Relaxed structures from a DFT study of RhH(CO)4 adsorbed on Rh(111)

They can include metastable forms and reference structures, such as a clean host or a free molecule. Learned potentials proposed many of the starting structures, and made any amorphous part.

A slab (C4HO4Rh65), relaxed in rev-vdW-DF2 with the first 32 atoms held:
74
Lattice="10.7803 0 0 -5.3901 9.336 0 0 0 27.5" pbc="T T F"
Rh 0 1.556 6
Rh 2.695 1.556 6
Rh 5.39 1.556 6
Rh 8.085 1.556 6
Rh -1.347 3.89 6
Rh 1.347 3.89 6
Rh 4.043 3.89 6
Rh 6.738 3.89 6
Rh -2.695 6.224 6
Rh 0 6.224 6
Rh 2.695 6.224 6
Rh 5.39 6.224 6
Rh -4.043 8.558 6
Rh -1.348 8.558 6
Rh 1.348 8.558 6
Rh 4.043 8.558 6
Rh 1.347 0.778 8.2
Rh 4.043 0.778 8.2
Rh 6.738 0.778 8.2
Rh 9.433 0.778 8.2
Rh 0 3.112 8.2
Rh 2.695 3.112 8.2
Rh 5.39 3.112 8.2
Rh 8.085 3.112 8.2
Rh -1.347 5.446 8.2
Rh 1.347 5.446 8.2
Rh 4.043 5.446 8.2
Rh 6.738 5.446 8.2
Rh -2.695 7.78 8.2
Rh 0 7.78 8.2
Rh 2.695 7.78 8.2
Rh 5.39 7.78 8.2
Rh 2.693 0.004 10.352
Rh 10.772 0.005 10.352
Rh -1.347 2.348 10.359
Rh 4.031 2.349 10.359
Rh 6.732 2.337 10.354
Rh 1.343 2.352 10.379
Rh -2.687 4.668 10.358
Rh 0.008 4.678 10.399
Rh 2.677 4.678 10.399
Rh 5.372 4.67 10.359
Rh -1.337 6.996 10.379
Rh 1.343 6.99 10.4
Rh 4.025 6.996 10.379
Rh 6.734 7.002 10.352
Rh 0.004 9.328 10.358
Rh 2.683 9.328 10.359
Rh -0.029 1.528 12.51
Rh 2.713 1.523 12.514
Rh 5.391 1.562 12.519
Rh 8.069 1.565 12.52
Rh -1.396 3.872 12.531
Rh 4.082 3.867 12.533
Rh 6.733 3.886 12.519
Rh -2.751 6.226 12.515
Rh 5.428 6.225 12.514
Rh -4.054 8.564 12.513
Rh -1.377 8.605 12.515
Rh 1.339 8.61 12.531
Rh 4.052 8.597 12.51
Rh 1.351 3.735 12.725
Rh -0.16 6.316 12.738
Rh 2.831 6.298 12.728
H 1.327 5.457 13.105
C 1.323 3.366 14.656
C -0.474 6.499 14.672
C 3.142 6.501 14.658
Rh 1.332 5.454 14.948
O 1.307 2.501 15.451
O -1.221 6.93 15.469
O 3.884 6.942 15.456
C 1.338 5.448 16.837
O 1.339 5.445 17.986

A slab (C4HO4Rh65), relaxed in rev-vdW-DF2 with the first 32 atoms held:
74
Lattice="10.7803 0 0 -5.3901 9.336 0 0 0 27.5" pbc="T T F"
Rh 0 1.556 6
Rh 2.695 1.556 6
Rh 5.39 1.556 6
Rh 8.085 1.556 6
Rh -1.347 3.89 6
Rh 1.347 3.89 6
Rh 4.043 3.89 6
Rh 6.738 3.89 6
Rh -2.695 6.224 6
Rh 0 6.224 6
Rh 2.695 6.224 6
Rh 5.39 6.224 6
Rh -4.043 8.558 6
Rh -1.348 8.558 6
Rh 1.348 8.558 6
Rh 4.043 8.558 6
Rh 1.347 0.778 8.2
Rh 4.043 0.778 8.2
Rh 6.738 0.778 8.2
Rh 9.433 0.778 8.2
Rh 0 3.112 8.2
Rh 2.695 3.112 8.2
Rh 5.39 3.112 8.2
Rh 8.085 3.112 8.2
Rh -1.347 5.446 8.2
Rh 1.347 5.446 8.2
Rh 4.043 5.446 8.2
Rh 6.738 5.446 8.2
Rh -2.695 7.78 8.2
Rh 0 7.78 8.2
Rh 2.695 7.78 8.2
Rh 5.39 7.78 8.2
Rh 2.694 0.011 10.363
Rh 5.386 0.012 10.374
Rh 8.077 0.007 10.358
Rh 10.776 0.002 10.358
Rh 1.358 2.333 10.36
Rh 4.044 2.349 10.387
Rh 6.728 2.34 10.376
Rh 9.423 2.337 10.36
Rh -0.005 4.673 10.359
Rh 2.696 4.67 10.365
Rh 5.388 4.659 10.396
Rh 8.068 4.665 10.38
Rh -1.352 7.007 10.363
Rh 1.346 7.003 10.361
Rh 4.049 6.989 10.364
Rh 6.731 6.997 10.362
Rh 2.673 1.529 12.535
Rh 8.11 1.527 12.523
Rh -0.002 1.553 12.524
Rh -1.315 3.895 12.518
Rh -2.697 6.251 12.523
Rh -0.036 6.252 12.519
Rh 5.408 6.261 12.533
Rh -4.05 8.565 12.525
Rh -1.355 8.563 12.526
Rh 1.349 8.553 12.526
Rh 4.036 8.561 12.525
Rh 5.381 1.539 12.594
Rh 1.307 3.879 12.57
Rh 2.678 6.264 12.595
Rh 4.04 3.903 12.67
Rh 6.78 3.901 12.692
C 2.594 4.693 13.947
H 5.422 1.355 14.277
C 7.35 3.634 14.521
Rh 5.354 3.058 14.899
O 2.442 4.724 15.132
O 8.21 3.722 15.323
C 5.122 4.707 15.809
O 5.066 5.686 16.403
C 5.422 2.054 16.511
O 5.459 1.452 17.488

A slab (C4HO4Rh65), relaxed in rev-vdW-DF2 with the first 32 atoms held:
74
Lattice="10.7803 0 0 -5.3901 9.336 0 0 0 27.5" pbc="T T F"
Rh 0 1.556 6
Rh 2.695 1.556 6
Rh 5.39 1.556 6
Rh 8.085 1.556 6
Rh -1.347 3.89 6
Rh 1.347 3.89 6
Rh 4.043 3.89 6
Rh 6.738 3.89 6
Rh -2.695 6.224 6
Rh 0 6.224 6
Rh 2.695 6.224 6
Rh 5.39 6.224 6
Rh -4.043 8.558 6
Rh -1.348 8.558 6
Rh 1.348 8.558 6
Rh 4.043 8.558 6
Rh 1.347 0.778 8.2
Rh 4.043 0.778 8.2
Rh 6.738 0.778 8.2
Rh 9.433 0.778 8.2
Rh 0 3.112 8.2
Rh 2.695 3.112 8.2
Rh 5.39 3.112 8.2
Rh 8.085 3.112 8.2
Rh -1.347 5.446 8.2
Rh 1.347 5.446 8.2
Rh 4.043 5.446 8.2
Rh 6.738 5.446 8.2
Rh -2.695 7.78 8.2
Rh 0 7.78 8.2
Rh 2.695 7.78 8.2
Rh 5.39 7.78 8.2
Rh -1.351 2.339 10.361
Rh 1.346 2.327 10.362
Rh 4.032 2.334 10.365
Rh 6.727 2.344 10.364
Rh -2.708 4.692 10.38
Rh -0.015 4.679 10.362
Rh 2.692 4.672 10.359
Rh 5.388 4.677 10.367
Rh -1.375 7.006 10.386
Rh 1.338 7.002 10.362
Rh 4.044 7.003 10.367
Rh 6.721 7 10.435
Rh -5.382 9.321 10.38
Rh -2.708 9.322 10.386
Rh -0.013 9.334 10.357
Rh 2.694 9.332 10.363
Rh -0.021 1.581 12.521
Rh 2.68 1.589 12.532
Rh 5.391 1.565 12.526
Rh 8.073 1.56 12.521
Rh -1.347 3.877 12.523
Rh 1.333 3.891 12.523
Rh 4.016 3.867 12.523
Rh 6.732 3.858 12.522
Rh 0.014 6.209 12.531
Rh 2.65 6.228 12.527
Rh -1.302 8.589 12.535
Rh 1.348 8.569 12.524
Rh 3.996 8.583 12.527
Rh -2.685 6.183 12.68
Rh 5.34 6.205 12.689
Rh -4.091 8.601 12.675
H -0.978 8.8 14.157
C 4.802 5.923 14.437
C -2.79 5.933 14.669
C -4.365 8.672 14.664
Rh -2.52 7.912 14.82
O 7.846 5.037 15.42
O 5.569 9.008 15.413
O 4.527 5.777 15.55
C -2.315 8.026 16.702
O -2.213 8.082 17.846

A slab (C4HO4Rh65), relaxed in rev-vdW-DF2 with the first 32 atoms held:
74
Lattice="10.7803 0 0 -5.3901 9.336 0 0 0 27.5" pbc="T T F"
Rh 0 1.556 6
Rh 2.695 1.556 6
Rh 5.39 1.556 6
Rh 8.085 1.556 6
Rh -1.347 3.89 6
Rh 1.347 3.89 6
Rh 4.043 3.89 6
Rh 6.738 3.89 6
Rh -2.695 6.224 6
Rh 0 6.224 6
Rh 2.695 6.224 6
Rh 5.39 6.224 6
Rh -4.043 8.558 6
Rh -1.348 8.558 6
Rh 1.348 8.558 6
Rh 4.043 8.558 6
Rh 1.347 0.778 8.2
Rh 4.043 0.778 8.2
Rh 6.738 0.778 8.2
Rh 9.433 0.778 8.2
Rh 0 3.112 8.2
Rh 2.695 3.112 8.2
Rh 5.39 3.112 8.2
Rh 8.085 3.112 8.2
Rh -1.347 5.446 8.2
Rh 1.347 5.446 8.2
Rh 4.043 5.446 8.2
Rh 6.738 5.446 8.2
Rh -2.695 7.78 8.2
Rh 0 7.78 8.2
Rh 2.695 7.78 8.2
Rh 5.39 7.78 8.2
Rh 2.69 4.68 10.348
Rh 2.691 0.003 10.361
Rh 5.403 0.003 10.377
Rh 8.079 0.012 10.407
Rh 10.758 0.003 10.377
Rh 1.332 2.333 10.358
Rh 4.051 2.332 10.355
Rh 6.747 2.328 10.37
Rh 9.417 2.329 10.372
Rh -0.004 4.675 10.361
Rh 5.385 4.675 10.359
Rh 8.08 4.669 10.352
Rh -1.346 7.008 10.356
Rh 1.35 7.028 10.391
Rh 4.032 7.03 10.39
Rh 6.727 7.01 10.356
Rh 0.018 1.589 12.516
Rh 2.687 1.575 12.516
Rh 5.352 1.595 12.521
Rh -1.347 3.916 12.516
Rh 1.347 3.893 12.518
Rh 4.031 3.895 12.516
Rh 6.718 3.919 12.517
Rh -2.698 6.222 12.517
Rh -0.029 6.203 12.523
Rh 2.693 6.165 12.54
Rh 5.409 6.202 12.524
Rh -4.007 8.557 12.518
Rh -1.399 8.559 12.518
Rh 8.074 1.637 12.679
Rh 4.149 8.541 12.726
Rh 1.226 8.556 12.726
H 2.67 7.664 13.508
C 8.071 1.942 14.639
C 0.65 8.9 14.629
C 4.734 8.898 14.622
Rh 2.694 9.261 14.884
O -5.072 8.817 15.277
O -0.319 8.82 15.291
O 8.067 2.84 15.402
C 2.703 9.213 16.775
O 2.715 9.211 17.924

A slab (C4HO4Rh65), relaxed in rev-vdW-DF2 with the first 32 atoms held:
74
Lattice="10.7803 0 0 -5.3901 9.336 0 0 0 27.5" pbc="T T F"
Rh 0 1.556 6
Rh 2.695 1.556 6
Rh 5.39 1.556 6
Rh 8.085 1.556 6
Rh -1.347 3.89 6
Rh 1.347 3.89 6
Rh 4.043 3.89 6
Rh 6.738 3.89 6
Rh -2.695 6.224 6
Rh 0 6.224 6
Rh 2.695 6.224 6
Rh 5.39 6.224 6
Rh -4.043 8.558 6
Rh -1.348 8.558 6
Rh 1.348 8.558 6
Rh 4.043 8.558 6
Rh 1.347 0.778 8.2
Rh 4.043 0.778 8.2
Rh 6.738 0.778 8.2
Rh 9.433 0.778 8.2
Rh 0 3.112 8.2
Rh 2.695 3.112 8.2
Rh 5.39 3.112 8.2
Rh 8.085 3.112 8.2
Rh -1.347 5.446 8.2
Rh 1.347 5.446 8.2
Rh 4.043 5.446 8.2
Rh 6.738 5.446 8.2
Rh -2.695 7.78 8.2
Rh 0 7.78 8.2
Rh 2.695 7.78 8.2
Rh 5.39 7.78 8.2
Rh 4.038 7 10.348
Rh 2.693 0.007 10.36
Rh 5.383 0.001 10.367
Rh 10.773 0.004 10.359
Rh 1.348 2.347 10.378
Rh 6.728 2.334 10.359
Rh 9.429 2.336 10.356
Rh 4.031 2.351 10.38
Rh 0.018 4.668 10.385
Rh 2.682 4.669 10.388
Rh 5.371 4.662 10.377
Rh 8.083 4.668 10.361
Rh -1.346 7.001 10.354
Rh 1.342 7 10.359
Rh 6.727 6.996 10.36
Rh 2.688 9.329 10.366
Rh -0.03 1.528 12.514
Rh 2.681 1.514 12.518
Rh 5.406 1.52 12.536
Rh 8.076 1.55 12.522
Rh -1.385 3.893 12.524
Rh 6.757 3.893 12.521
Rh -2.706 6.225 12.527
Rh 5.397 6.236 12.528
Rh -4.051 8.546 12.523
Rh -1.393 8.566 12.52
Rh 4.071 8.576 12.523
Rh -0.061 6.224 12.593
Rh 2.71 6.306 12.564
Rh 1.327 8.589 12.627
Rh 4.138 3.816 12.728
Rh 1.243 3.803 12.764
H 2.717 4.746 13.277
C 1.328 7.023 13.921
C 1.116 3.45 14.713
C 4.173 3.35 14.688
Rh 2.734 4.666 15.079
O 1.36 6.829 15.116
O 4.808 2.575 15.319
O 0.46 2.826 15.465
C 2.819 4.536 16.963
O 2.885 4.407 18.102
